Relaxed crystal structures

RbCaHfF7 (Cmcm), relaxed in r2SCAN:
{"group": "Cmcm", "cell": {"a": 6.866, "b": 11.108, "c": 8.519}, "sites": [["Rb", "4a", 0, 0, 0], ["Ca", "4c", 0, 0.3101, 0.25], ["Hf", "4c", 0, 0.696, 0.25], ["F", "4c", 0, 0.513, 0.25], ["F", "8f", 0, 0.2943, 0.5143], ["F", "8g", 0.1753, 0.8502, 0.25], ["F", "8g", 0.208, 0.1439, 0.25]]}

RbLuAlF7 (Cmcm), relaxed in r2SCAN:
{"group": "Cmcm", "cell": {"a": 6.495, "b": 10.723, "c": 7.91}, "sites": [["Rb", "4a", 0, 0, 0], ["Lu", "4c", 0, 0.3115, 0.25], ["Al", "4c", 0, 0.6908, 0.25], ["F", "4c", 0, 0.5142, 0.25], ["F", "8f", 0, 0.3022, 0.5247], ["F", "8g", 0.1763, 0.8495, 0.25], ["F", "8g", 0.2073, 0.1474, 0.25]]}
